Relaxed structures from a DFT study of these cases:
- HfCl4 adsorbed on a full inhibitor layer of CF3COOH (bound by CF3COOH → C2OF3* + O* + ½ H2; 3.4 per nm²) on bare W(110)
- the reaction HfCl4 → HfCl3* + Cl* at a full inhibitor layer of CF3COOH (bound by CF3COOH → C2OF3* + O* + ½ H2; 3.4 per nm²) on bare W(110)
- HfCl4 adsorbed on a full inhibitor layer of CF3COOH (bound by CF3COOH → C2OF3* + O* + ½ H2; 3.4 per nm²), less one molecule per cell, on bare W(110)
- the reaction HfCl4 → HfCl3* + Cl* at a full inhibitor layer of CF3COOH (bound by CF3COOH → C2OF3* + O* + ½ H2; 3.4 per nm²), less one molecule per cell, on bare W(110)

They can include metastable forms and reference structures, such as a clean host or a free molecule. Learned potentials proposed many of the starting structures, and made any amorphous part.

A slab (C10F15O10W84), relaxed in r2SCAN+rVV10 with the first 42 atoms held:
119
Lattice="12.9382 0 0 -5.9863 11.47 0 0 0 25" pbc="T T F"
W 3.862 0.273 6
W 11.586 0.819 6
W 6.373 1.365 6
W 1.159 1.912 6
W 8.883 2.458 6
W 3.669 3.004 6
W -1.545 3.55 6
W 6.179 4.096 6
W 0.965 4.643 6
W 8.69 5.189 6
W 3.476 5.735 6
W -1.738 6.281 6
W 5.986 6.827 6
W 0.772 7.374 6
W 8.497 7.92 6
W 3.283 8.466 6
W -1.931 9.012 6
W 5.793 9.558 6
W 0.579 10.104 6
W -4.635 10.651 6
W 3.09 11.197 6
W 0 0 8.235
W 7.724 0.546 8.235
W 2.51 1.092 8.235
W 10.235 1.639 8.235
W 5.021 2.185 8.235
W -0.193 2.731 8.235
W 7.531 3.277 8.235
W 2.317 3.823 8.235
W 10.042 4.37 8.235
W 4.828 4.916 8.235
W -0.386 5.462 8.235
W 7.338 6.008 8.235
W 2.124 6.554 8.235
W -3.09 7.101 8.235
W 4.635 7.647 8.235
W -0.579 8.193 8.235
W 7.145 8.739 8.235
W 1.931 9.285 8.235
W -3.283 9.832 8.235
W 4.441 10.378 8.235
W -0.772 10.924 8.235
W 11.601 0.794 10.415
W 3.691 2.999 10.415
W 3.454 5.752 10.44
W -1.742 6.273 10.447
W -1.914 9.02 10.422
W 3.867 0.281 10.473
W 6.378 1.388 10.525
W 1.168 1.896 10.492
W 8.873 2.461 10.487
W -1.531 3.551 10.475
W 6.18 4.118 10.504
W 0.957 4.635 10.469
W 8.673 5.175 10.513
W 5.984 6.84 10.471
W 0.771 7.378 10.471
W 8.509 7.921 10.459
W 3.298 8.489 10.506
W 5.803 9.57 10.544
W 0.592 10.136 10.501
W -4.624 10.63 10.512
W 3.07 11.206 10.482
W 2.55 1.06 12.631
W 10.324 1.741 12.605
W 2.422 3.767 12.633
W 4.793 4.923 12.615
W 2.059 6.493 12.624
W -3.04 7.139 12.565
W -0.624 8.142 12.599
W 12.846 0.115 12.742
W 5.041 2.163 12.713
W -0.199 2.71 12.656
W 10.003 4.38 12.69
W -0.381 5.505 12.679
W 4.595 7.676 12.712
W 7.15 8.657 12.73
W 1.873 9.254 12.739
W -3.237 9.835 12.677
W 4.332 10.513 12.75
W -0.761 10.882 12.68
W 7.79 0.614 12.823
W 7.536 3.282 12.811
W 7.352 6.079 12.777
O 9.103 5.843 13.836
O 2.895 7.848 13.843
O 5.991 0.775 13.894
O 0.168 9.475 13.871
O 2.7 10.637 13.979
C -4.493 11.144 14.133
C 9.344 2.62 14.236
C 5.758 3.993 14.233
O 0.049 4.185 14.164
C 1.367 4.807 14.156
C 5.626 9.115 14.177
O -4.574 9.691 14.181
O 5.715 10.556 14.239
O 7.028 4.62 14.309
O 8.081 2.027 14.379
F 10.698 4.174 15.378
C 1.764 0.149 15.537
F 2.107 1.458 15.506
F 4.142 2.988 15.618
C 9.803 3.165 15.577
C 5.361 3.563 15.636
C 1.621 5.234 15.586
F 5.171 7.285 15.567
C 5.393 8.621 15.585
F 2.84 5.763 15.73
F 0.721 6.151 15.999
F -3.212 10.948 16.11
F 6.201 2.695 16.202
F 4.342 9.207 16.164
F 0.697 0.032 16.332
F 10.435 2.219 16.283
F 8.817 3.645 16.324
F 1.521 4.187 16.416
F 5.301 4.636 16.435
F 6.46 8.836 16.367

A slab (C8Cl4F12HfO8W84), relaxed in r2SCAN+rVV10 with the first 42 atoms held:
117
Lattice="12.9382 0 0 -5.9863 11.47 0 0 0 25" pbc="T T F"
W 3.862 0.273 6
W 11.586 0.819 6
W 6.373 1.365 6
W 1.159 1.912 6
W 8.883 2.458 6
W 3.669 3.004 6
W -1.545 3.55 6
W 6.179 4.096 6
W 0.965 4.643 6
W 8.69 5.189 6
W 3.476 5.735 6
W -1.738 6.281 6
W 5.986 6.827 6
W 0.772 7.374 6
W 8.497 7.92 6
W 3.283 8.466 6
W -1.931 9.012 6
W 5.793 9.558 6
W 0.579 10.104 6
W -4.635 10.651 6
W 3.09 11.197 6
W 0 0 8.235
W 7.724 0.546 8.235
W 2.51 1.092 8.235
W 10.235 1.639 8.235
W 5.021 2.185 8.235
W -0.193 2.731 8.235
W 7.531 3.277 8.235
W 2.317 3.823 8.235
W 10.042 4.37 8.235
W 4.828 4.916 8.235
W -0.386 5.462 8.235
W 7.338 6.008 8.235
W 2.124 6.554 8.235
W -3.09 7.101 8.235
W 4.635 7.647 8.235
W -0.579 8.193 8.235
W 7.145 8.739 8.235
W 1.931 9.285 8.235
W -3.283 9.832 8.235
W 4.441 10.378 8.235
W -0.772 10.924 8.235
W 11.584 0.82 10.44
W 3.692 2.982 10.424
W -1.749 6.282 10.45
W -1.909 9.024 10.443
W 3.869 0.271 10.456
W 6.39 1.363 10.487
W 1.158 1.909 10.484
W 8.898 2.462 10.487
W -1.544 3.552 10.483
W 6.158 4.12 10.478
W 0.955 4.637 10.478
W 8.668 5.176 10.499
W 3.463 5.741 10.486
W 5.971 6.833 10.48
W 0.773 7.366 10.465
W 8.493 7.93 10.485
W 3.286 8.473 10.485
W 5.796 9.565 10.511
W 0.587 10.123 10.476
W -4.627 10.646 10.495
W 3.094 11.203 10.518
W 2.556 1.05 12.626
W 4.984 2.123 12.639
W 2.39 3.762 12.62
W -3.057 7.115 12.585
W -0.624 8.137 12.604
W 7.149 8.762 12.644
W -0.032 0.147 12.699
W 10.327 1.761 12.698
W -0.243 2.737 12.688
W 7.465 3.21 12.691
W 9.989 4.371 12.686
W 4.805 4.831 12.67
W -0.384 5.516 12.685
W 7.306 6.093 12.719
W 2.072 6.486 12.663
W 4.587 7.629 12.73
W 1.91 9.199 12.663
W -3.211 9.831 12.689
W 4.522 10.428 12.739
W -0.687 10.909 12.664
W 7.851 0.568 12.756
O 9.04 5.826 13.836
O 0.207 9.487 13.838
O 2.698 10.561 13.938
O 6.293 4.74 14.134
O 2.829 7.792 14.119
C 8.959 2.926 14.22
C 5.903 3.366 14.185
O 0.018 4.228 14.214
C 1.368 4.777 14.173
O -4.579 9.722 14.172
C -4.504 11.176 14.156
O 9.049 1.503 14.273
Cl 6.311 7.54 14.631
Cl 5.202 10.714 15.26
F 10.48 4.22 15.539
Hf 3.29 9.195 15.535
C 1.856 0.135 15.554
F 1.998 1.472 15.609
C 5.689 2.904 15.619
C 9.324 3.499 15.596
C 1.744 5.14 15.59
F 4.622 2.072 15.662
F 3.065 5.385 15.685
F -2.964 11.051 15.948
F 1.102 6.244 16.044
F 6.729 2.192 16.086
F 8.383 4.33 16.058
F 1.454 4.149 16.438
F 9.518 2.541 16.499
F 5.462 3.914 16.453
F -5.045 11.257 16.468
Cl 1.492 10.003 16.735
Cl 4.285 7.93 17.216

A slab (C8Cl4F12HfO8W84), relaxed in r2SCAN+rVV10 with the first 42 atoms held:
117
Lattice="12.9382 0 0 -5.9863 11.47 0 0 0 25" pbc="T T F"
W 3.862 0.273 6
W 11.586 0.819 6
W 6.373 1.365 6
W 1.159 1.912 6
W 8.883 2.458 6
W 3.669 3.004 6
W -1.545 3.55 6
W 6.179 4.096 6
W 0.965 4.643 6
W 8.69 5.189 6
W 3.476 5.735 6
W -1.738 6.281 6
W 5.986 6.827 6
W 0.772 7.374 6
W 8.497 7.92 6
W 3.283 8.466 6
W -1.931 9.012 6
W 5.793 9.558 6
W 0.579 10.104 6
W -4.635 10.651 6
W 3.09 11.197 6
W 0 0 8.235
W 7.724 0.546 8.235
W 2.51 1.092 8.235
W 10.235 1.639 8.235
W 5.021 2.185 8.235
W -0.193 2.731 8.235
W 7.531 3.277 8.235
W 2.317 3.823 8.235
W 10.042 4.37 8.235
W 4.828 4.916 8.235
W -0.386 5.462 8.235
W 7.338 6.008 8.235
W 2.124 6.554 8.235
W -3.09 7.101 8.235
W 4.635 7.647 8.235
W -0.579 8.193 8.235
W 7.145 8.739 8.235
W 1.931 9.285 8.235
W -3.283 9.832 8.235
W 4.441 10.378 8.235
W -0.772 10.924 8.235
W 11.599 0.808 10.394
W -1.787 6.273 10.424
W -1.917 9.022 10.437
W 3.873 0.28 10.463
W 6.393 1.382 10.498
W 1.173 1.918 10.494
W 8.907 2.455 10.467
W 3.686 3.008 10.468
W -1.545 3.546 10.468
W 6.172 4.124 10.5
W 0.966 4.638 10.471
W 8.665 5.161 10.52
W 3.46 5.752 10.478
W 5.979 6.83 10.51
W 0.762 7.366 10.467
W 8.475 7.921 10.495
W 3.286 8.474 10.489
W 5.793 9.566 10.504
W 0.585 10.123 10.466
W -4.613 10.648 10.481
W 3.098 11.192 10.494
W -0.024 0.122 12.646
W 2.57 1.023 12.648
W 10.377 1.699 12.61
W 5.003 2.15 12.625
W -0.443 5.518 12.617
W -3.09 7.103 12.593
W -0.639 8.119 12.591
W 1.909 9.218 12.65
W 7.81 0.542 12.729
W -0.183 2.727 12.677
W 2.349 3.836 12.687
W 9.971 4.37 12.739
W 4.788 4.856 12.689
W 2.116 6.467 12.664
W 4.594 7.665 12.717
W 7.15 8.792 12.652
W -3.211 9.819 12.67
W -0.694 10.896 12.651
W 7.539 3.169 12.765
W 7.268 6.041 12.815
W 4.504 10.47 12.762
O 0.181 9.46 13.825
O 9.059 5.822 13.896
O 2.655 10.581 13.961
O 2.825 7.817 14.092
C -4.561 11.085 14.122
C 9.364 2.633 14.219
O 1.009 3.608 14.221
C 6.043 3.659 14.188
C 0.897 5.06 14.185
O -4.522 9.656 14.212
O 8.139 1.883 14.292
O 6.037 5.052 14.325
Cl 6.293 7.652 14.63
F 2.454 1.443 15.134
F 5.166 1.725 15.162
Cl 5.111 10.689 15.335
C 1.869 0.216 15.428
C 5.539 3.025 15.465
C 9.728 3.093 15.61
F 10.899 3.763 15.587
C 1.088 5.537 15.606
Hf 3.183 9.208 15.56
F 0.834 6.863 15.719
F 4.454 3.634 15.948
F 2.339 5.331 16.06
F -3.195 10.964 16.06
F 8.815 3.914 16.151
F 0.888 0.474 16.29
F 9.87 2.054 16.448
F 6.426 2.946 16.444
F 0.26 4.905 16.445
Cl 1.432 10.078 16.787
Cl 4.143 7.827 17.171

A slab (C8Cl4F12HfO8W84), relaxed in r2SCAN+rVV10 with the first 42 atoms held:
117
Lattice="12.9382 0 0 -5.9863 11.47 0 0 0 25" pbc="T T F"
W 3.862 0.273 6
W 11.586 0.819 6
W 6.373 1.365 6
W 1.159 1.912 6
W 8.883 2.458 6
W 3.669 3.004 6
W -1.545 3.55 6
W 6.179 4.096 6
W 0.965 4.643 6
W 8.69 5.189 6
W 3.476 5.735 6
W -1.738 6.281 6
W 5.986 6.827 6
W 0.772 7.374 6
W 8.497 7.92 6
W 3.283 8.466 6
W -1.931 9.012 6
W 5.793 9.558 6
W 0.579 10.104 6
W -4.635 10.651 6
W 3.09 11.197 6
W 0 0 8.235
W 7.724 0.546 8.235
W 2.51 1.092 8.235
W 10.235 1.639 8.235
W 5.021 2.185 8.235
W -0.193 2.731 8.235
W 7.531 3.277 8.235
W 2.317 3.823 8.235
W 10.042 4.37 8.235
W 4.828 4.916 8.235
W -0.386 5.462 8.235
W 7.338 6.008 8.235
W 2.124 6.554 8.235
W -3.09 7.101 8.235
W 4.635 7.647 8.235
W -0.579 8.193 8.235
W 7.145 8.739 8.235
W 1.931 9.285 8.235
W -3.283 9.832 8.235
W 4.441 10.378 8.235
W -0.772 10.924 8.235
W 11.595 0.822 10.406
W -1.786 6.287 10.427
W 3.872 0.287 10.455
W 6.39 1.378 10.494
W 1.171 1.915 10.509
W 8.911 2.461 10.461
W 3.694 3.009 10.471
W -1.543 3.554 10.486
W 6.181 4.104 10.498
W 0.963 4.635 10.47
W 8.678 5.184 10.513
W 3.465 5.742 10.469
W 5.976 6.844 10.477
W 0.762 7.367 10.47
W 8.479 7.933 10.484
W 3.277 8.465 10.482
W -1.918 9.024 10.454
W 5.796 9.572 10.502
W 0.58 10.114 10.473
W -4.628 10.64 10.497
W 3.094 11.198 10.496
W 10.358 1.724 12.633
W -0.43 5.506 12.609
W 2.11 6.448 12.643
W -3.076 7.145 12.634
W -0.617 8.147 12.619
W -3.274 9.878 12.632
W -0.049 0.095 12.681
W 7.773 0.573 12.687
W 2.563 1.033 12.655
W 5.032 2.156 12.652
W -0.15 2.711 12.684
W 7.544 3.196 12.747
W 2.386 3.834 12.695
W 4.84 4.874 12.679
W 7.326 6.071 12.697
W 4.583 7.66 12.681
W 1.918 9.203 12.709
W 4.464 10.494 12.655
W -0.717 10.916 12.656
W 9.949 4.423 12.779
W 7.07 8.741 12.777
O 0.195 9.534 13.838
O 2.791 10.649 13.826
O 2.895 7.839 13.869
O 8.984 5.855 13.978
O 8.702 1.802 14.155
O 1.044 3.589 14.227
C 6.168 3.821 14.225
C 0.911 5.031 14.175
C -4.621 11.035 14.184
C 9.516 2.961 14.251
O 6.107 5.227 14.298
O -4.51 9.599 14.293
F 2.408 1.473 15.022
Cl 5.82 8.241 14.994
F 5.067 1.952 15.112
Cl -2.152 7.786 15.07
C 1.903 0.225 15.429
Hf 8.314 7.484 15.411
C 5.642 3.178 15.487
C 1.141 5.55 15.579
C 10.088 3.029 15.661
F 0.905 6.871 15.653
F 11.04 2.083 15.838
F 10.671 4.221 15.854
F 2.401 5.337 16.009
F -3.052 11.065 15.982
F 4.694 3.875 16.093
F 1.005 0.488 16.363
F 6.57 2.859 16.376
F 0.325 4.942 16.451
F 9.175 2.837 16.607
Cl 7.858 5.663 16.775
Cl -4.634 8.878 17.294

A slab (C8Cl4F12HfO8W84), relaxed in r2SCAN+rVV10 with the first 42 atoms held:
117
Lattice="12.9382 0 0 -5.9863 11.47 0 0 0 25" pbc="T T F"
W 3.862 0.273 6
W 11.586 0.819 6
W 6.373 1.365 6
W 1.159 1.912 6
W 8.883 2.458 6
W 3.669 3.004 6
W -1.545 3.55 6
W 6.179 4.096 6
W 0.965 4.643 6
W 8.69 5.189 6
W 3.476 5.735 6
W -1.738 6.281 6
W 5.986 6.827 6
W 0.772 7.374 6
W 8.497 7.92 6
W 3.283 8.466 6
W -1.931 9.012 6
W 5.793 9.558 6
W 0.579 10.104 6
W -4.635 10.651 6
W 3.09 11.197 6
W 0 0 8.235
W 7.724 0.546 8.235
W 2.51 1.092 8.235
W 10.235 1.639 8.235
W 5.021 2.185 8.235
W -0.193 2.731 8.235
W 7.531 3.277 8.235
W 2.317 3.823 8.235
W 10.042 4.37 8.235
W 4.828 4.916 8.235
W -0.386 5.462 8.235
W 7.338 6.008 8.235
W 2.124 6.554 8.235
W -3.09 7.101 8.235
W 4.635 7.647 8.235
W -0.579 8.193 8.235
W 7.145 8.739 8.235
W 1.931 9.285 8.235
W -3.283 9.832 8.235
W 4.441 10.378 8.235
W -0.772 10.924 8.235
W 11.609 0.801 10.406
W -1.786 6.282 10.424
W -1.91 9.017 10.444
W 3.875 0.272 10.476
W 6.385 1.383 10.502
W 1.169 1.906 10.51
W 8.896 2.455 10.464
W 3.686 3.009 10.467
W -1.544 3.551 10.462
W 6.17 4.121 10.491
W 0.962 4.634 10.465
W 8.663 5.17 10.512
W 3.456 5.735 10.468
W 5.976 6.835 10.464
W 0.765 7.373 10.477
W 8.485 7.934 10.486
W 3.293 8.484 10.501
W 5.8 9.574 10.499
W 0.6 10.123 10.49
W -4.609 10.651 10.496
W 3.088 11.195 10.498
W 2.56 1.006 12.642
W 10.334 1.695 12.563
W 4.979 2.131 12.638
W -0.465 5.512 12.614
W 2.1 6.448 12.635
W -3.079 7.1 12.598
W 4.601 7.68 12.633
W -0.621 8.134 12.601
W 7.091 8.723 12.633
W -0.054 0.146 12.741
W -0.189 2.724 12.67
W 2.372 3.821 12.699
W 9.962 4.362 12.737
W 4.837 4.882 12.663
W 1.924 9.237 12.74
W -3.216 9.811 12.682
W -0.697 10.907 12.673
W 7.794 0.573 12.752
W 7.473 3.231 12.765
W 7.308 6.136 12.765
W 4.482 10.474 12.764
O 2.946 7.814 13.83
O 9.027 5.802 13.881
O 0.185 9.489 13.853
O 2.728 10.638 14.076
C -4.483 11.049 14.132
C 9.34 2.63 14.182
O 1.019 3.594 14.217
C 6.183 4.017 14.245
C 0.896 5.039 14.157
O -4.624 9.615 14.175
O 8.054 1.956 14.29
O 6.099 5.401 14.343
Cl 5.465 10.942 15.035
F 5.187 2.077 15.092
F 2.502 1.352 15.239
C 1.995 0.087 15.46
C 5.612 3.354 15.475
C 9.762 2.925 15.584
C 1.029 5.565 15.568
F 0.728 6.876 15.615
F 11.05 3.248 15.688
F 4.542 3.973 15.967
F -2.997 10.818 15.962
F 2.265 5.408 16.075
F 9.05 3.856 16.212
F 9.591 1.765 16.347
Hf 3.129 10.725 16.263
F 1.068 0.209 16.406
F 0.185 4.928 16.393
F 6.473 3.178 16.464
Cl 3.155 8.477 16.653
Cl 0.939 11.318 16.709
Cl 4.278 11.229 18.229

A slab (C8F12O8W84), relaxed in r2SCAN+rVV10 with the first 42 atoms held:
112
Lattice="12.9382 0 0 -5.9863 11.47 0 0 0 25" pbc="T T F"
W 3.862 0.273 6
W 11.586 0.819 6
W 6.373 1.365 6
W 1.159 1.912 6
W 8.883 2.458 6
W 3.669 3.004 6
W -1.545 3.55 6
W 6.179 4.096 6
W 0.965 4.643 6
W 8.69 5.189 6
W 3.476 5.735 6
W -1.738 6.281 6
W 5.986 6.827 6
W 0.772 7.374 6
W 8.497 7.92 6
W 3.283 8.466 6
W -1.931 9.012 6
W 5.793 9.558 6
W 0.579 10.104 6
W -4.635 10.651 6
W 3.09 11.197 6
W 0 0 8.235
W 7.724 0.546 8.235
W 2.51 1.092 8.235
W 10.235 1.639 8.235
W 5.021 2.185 8.235
W -0.193 2.731 8.235
W 7.531 3.277 8.235
W 2.317 3.823 8.235
W 10.042 4.37 8.235
W 4.828 4.916 8.235
W -0.386 5.462 8.235
W 7.338 6.008 8.235
W 2.124 6.554 8.235
W -3.09 7.101 8.235
W 4.635 7.647 8.235
W -0.579 8.193 8.235
W 7.145 8.739 8.235
W 1.931 9.285 8.235
W -3.283 9.832 8.235
W 4.441 10.378 8.235
W -0.772 10.924 8.235
W 11.589 0.835 10.419
W -1.776 6.289 10.423
W 3.872 0.278 10.476
W 6.387 1.375 10.499
W 1.171 1.915 10.503
W 8.909 2.455 10.472
W 3.689 3.001 10.472
W -1.541 3.554 10.483
W 6.162 4.111 10.489
W 0.967 4.634 10.47
W 8.659 5.173 10.505
W 3.455 5.73 10.468
W 5.972 6.83 10.47
W 0.763 7.368 10.47
W 8.482 7.932 10.485
W 3.286 8.467 10.489
W -1.914 9.025 10.453
W 5.801 9.572 10.49
W 0.592 10.122 10.488
W -4.618 10.652 10.485
W 3.1 11.208 10.513
W 2.564 1.01 12.645
W -0.423 5.517 12.623
W 2.11 6.445 12.644
W -3.079 7.103 12.578
W 4.597 7.664 12.645
W -0.625 8.133 12.612
W -0.054 0.12 12.667
W 10.343 1.743 12.712
W 5.019 2.152 12.671
W -0.168 2.706 12.685
W 7.509 3.226 12.701
W 2.372 3.813 12.7
W 10.039 4.359 12.711
W 4.821 4.871 12.676
W 7.076 8.71 12.658
W 1.911 9.19 12.721
W -3.249 9.818 12.688
W 4.482 10.466 12.665
W -0.694 10.906 12.668
W 7.821 0.577 12.762
W 7.31 6.116 12.764
O 9.033 5.803 13.845
O 2.959 7.836 13.849
O 2.821 10.603 13.841
O 0.19 9.503 13.853
C -4.634 10.989 14.141
C 9.041 2.956 14.228
O 1.018 3.608 14.225
C 6.086 3.723 14.201
C 0.932 5.059 14.18
O -4.625 9.553 14.203
O 9.03 1.525 14.272
O 6.134 5.137 14.299
F 4.951 1.906 15.135
F 2.309 1.339 15.239
C 1.784 0.082 15.465
C 5.605 3.094 15.485
C 9.405 3.505 15.614
F 10.605 4.152 15.58
C 1.132 5.559 15.593
F 0.941 6.887 15.667
F 4.73 3.834 16.148
F 8.516 4.398 16.059
F 2.367 5.297 16.065
F -3.243 10.835 16.058
F 0.791 0.235 16.34
F 6.563 2.717 16.324
F 0.262 4.976 16.431
F 9.513 2.536 16.52

A slab (C8F12O8W84), relaxed in r2SCAN+rVV10 with the first 42 atoms held:
112
Lattice="12.9382 0 0 -5.9863 11.47 0 0 0 25" pbc="T T F"
W 3.862 0.273 6
W 11.586 0.819 6
W 6.373 1.365 6
W 1.159 1.912 6
W 8.883 2.458 6
W 3.669 3.004 6
W -1.545 3.55 6
W 6.179 4.096 6
W 0.965 4.643 6
W 8.69 5.189 6
W 3.476 5.735 6
W -1.738 6.281 6
W 5.986 6.827 6
W 0.772 7.374 6
W 8.497 7.92 6
W 3.283 8.466 6
W -1.931 9.012 6
W 5.793 9.558 6
W 0.579 10.104 6
W -4.635 10.651 6
W 3.09 11.197 6
W 0 0 8.235
W 7.724 0.546 8.235
W 2.51 1.092 8.235
W 10.235 1.639 8.235
W 5.021 2.185 8.235
W -0.193 2.731 8.235
W 7.531 3.277 8.235
W 2.317 3.823 8.235
W 10.042 4.37 8.235
W 4.828 4.916 8.235
W -0.386 5.462 8.235
W 7.338 6.008 8.235
W 2.124 6.554 8.235
W -3.09 7.101 8.235
W 4.635 7.647 8.235
W -0.579 8.193 8.235
W 7.145 8.739 8.235
W 1.931 9.285 8.235
W -3.283 9.832 8.235
W 4.441 10.378 8.235
W -0.772 10.924 8.235
W 11.602 0.816 10.392
W -1.785 6.284 10.429
W 3.872 0.275 10.473
W 6.391 1.381 10.504
W 1.174 1.916 10.503
W 8.898 2.456 10.471
W 3.69 3.006 10.472
W -1.545 3.549 10.477
W 6.174 4.12 10.496
W 0.965 4.636 10.47
W 8.666 5.17 10.516
W 3.457 5.735 10.471
W 5.977 6.833 10.471
W 0.762 7.369 10.476
W 8.482 7.935 10.488
W 3.287 8.467 10.494
W -1.913 9.021 10.451
W 5.8 9.574 10.487
W 0.596 10.119 10.482
W -4.609 10.65 10.483
W 3.1 11.198 10.499
W 10.373 1.697 12.628
W 4.99 2.131 12.642
W -0.448 5.518 12.62
W 2.108 6.452 12.644
W -3.083 7.107 12.596
W 4.603 7.682 12.645
W -0.623 8.132 12.611
W -0.051 0.113 12.663
W 7.787 0.568 12.746
W 2.555 1.01 12.658
W -0.171 2.718 12.677
W 2.379 3.824 12.702
W 9.964 4.36 12.739
W 4.842 4.879 12.67
W 7.076 8.73 12.663
W 1.913 9.206 12.73
W -3.245 9.82 12.686
W 4.467 10.491 12.681
W -0.706 10.908 12.668
W 7.496 3.222 12.788
W 7.309 6.133 12.769
O 2.964 7.847 13.848
O 9.036 5.808 13.88
O 0.183 9.516 13.852
O 2.811 10.649 13.87
C -4.627 11.002 14.14
C 9.343 2.65 14.217
O 1.023 3.612 14.222
C 0.915 5.061 14.171
O -4.617 9.567 14.208
O 8.102 1.924 14.305
C 6.182 3.984 14.258
O 6.1 5.369 14.352
F 5.173 2.034 15.08
F 2.405 1.343 15.174
C 1.805 0.116 15.451
C 5.585 3.317 15.476
F 10.926 3.759 15.547
C 9.762 3.072 15.604
C 1.096 5.592 15.576
F 0.842 6.914 15.621
F 4.501 3.931 15.942
F 2.34 5.405 16.053
F -3.268 10.85 16.082
F 8.87 3.867 16.21
F 0.817 0.37 16.305
F 9.956 2.011 16.4
F 0.258 4.989 16.43
F 6.414 3.131 16.488

A slab (C8Cl4F12HfO8W84), relaxed in r2SCAN+rVV10 with the first 42 atoms held:
117
Lattice="12.9382 0 0 -5.9863 11.47 0 0 0 25" pbc="T T F"
W 3.862 0.273 6
W 11.586 0.819 6
W 6.373 1.365 6
W 1.159 1.912 6
W 8.883 2.458 6
W 3.669 3.004 6
W -1.545 3.55 6
W 6.179 4.096 6
W 0.965 4.643 6
W 8.69 5.189 6
W 3.476 5.735 6
W -1.738 6.281 6
W 5.986 6.827 6
W 0.772 7.374 6
W 8.497 7.92 6
W 3.283 8.466 6
W -1.931 9.012 6
W 5.793 9.558 6
W 0.579 10.104 6
W -4.635 10.651 6
W 3.09 11.197 6
W 0 0 8.235
W 7.724 0.546 8.235
W 2.51 1.092 8.235
W 10.235 1.639 8.235
W 5.021 2.185 8.235
W -0.193 2.731 8.235
W 7.531 3.277 8.235
W 2.317 3.823 8.235
W 10.042 4.37 8.235
W 4.828 4.916 8.235
W -0.386 5.462 8.235
W 7.338 6.008 8.235
W 2.124 6.554 8.235
W -3.09 7.101 8.235
W 4.635 7.647 8.235
W -0.579 8.193 8.235
W 7.145 8.739 8.235
W 1.931 9.285 8.235
W -3.283 9.832 8.235
W 4.441 10.378 8.235
W -0.772 10.924 8.235
W 11.598 0.813 10.409
W -1.785 6.282 10.418
W -1.913 9.018 10.434
W 3.874 0.282 10.471
W 6.391 1.383 10.504
W 1.174 1.906 10.498
W 8.9 2.454 10.466
W 3.695 3.013 10.466
W -1.55 3.544 10.475
W 6.169 4.124 10.494
W 0.965 4.633 10.465
W 8.658 5.167 10.516
W 3.462 5.755 10.486
W 5.96 6.837 10.501
W 0.765 7.37 10.475
W 8.479 7.926 10.485
W 3.282 8.475 10.493
W 5.795 9.556 10.505
W 0.591 10.133 10.466
W -4.606 10.637 10.473
W 3.103 11.205 10.506
W 2.566 1.012 12.639
W 5 2.151 12.64
W -0.142 2.749 12.648
W -0.438 5.52 12.616
W -3.078 7.108 12.586
W -0.641 8.128 12.586
W -0.019 0.112 12.668
W 7.817 0.561 12.737
W 10.396 1.727 12.675
W 2.391 3.829 12.682
W 9.984 4.363 12.726
W 4.828 4.893 12.686
W 2.104 6.452 12.662
W 7.115 8.722 12.651
W 1.901 9.25 12.668
W -3.218 9.816 12.659
W 4.447 10.433 12.705
W -0.697 10.907 12.658
W 7.524 3.169 12.762
W 7.315 6.098 12.754
W 4.62 7.701 12.819
O 0.167 9.473 13.823
O 9.043 5.803 13.858
O 2.69 7.84 14.027
O 2.694 10.591 14.063
C -4.519 11.004 14.115
C 9.308 2.769 14.22
O 1.051 3.549 14.204
C 6.127 3.827 14.209
C 0.894 4.988 14.176
O -4.589 9.569 14.187
O 8.153 1.914 14.306
O 6.141 5.221 14.31
Cl 11.328 0.342 14.556
F 5.116 1.937 15.148
F 2.393 1.343 15.245
Cl 5.196 7.653 15.316
C 1.886 0.077 15.452
C 5.552 3.219 15.467
Hf 3.308 9.265 15.513
C 9.677 3.221 15.615
F 10.866 3.866 15.588
C 0.989 5.485 15.605
F 0.265 6.606 15.746
F 4.489 3.882 15.929
F 2.254 5.771 16.004
F -3.135 10.828 16.03
F 8.785 4.062 16.15
F 0.891 0.202 16.333
F 9.799 2.182 16.458
F 6.405 3.078 16.47
F 0.515 4.58 16.467
Cl 1.37 9.103 16.754
Cl 4.508 10.343 17.217
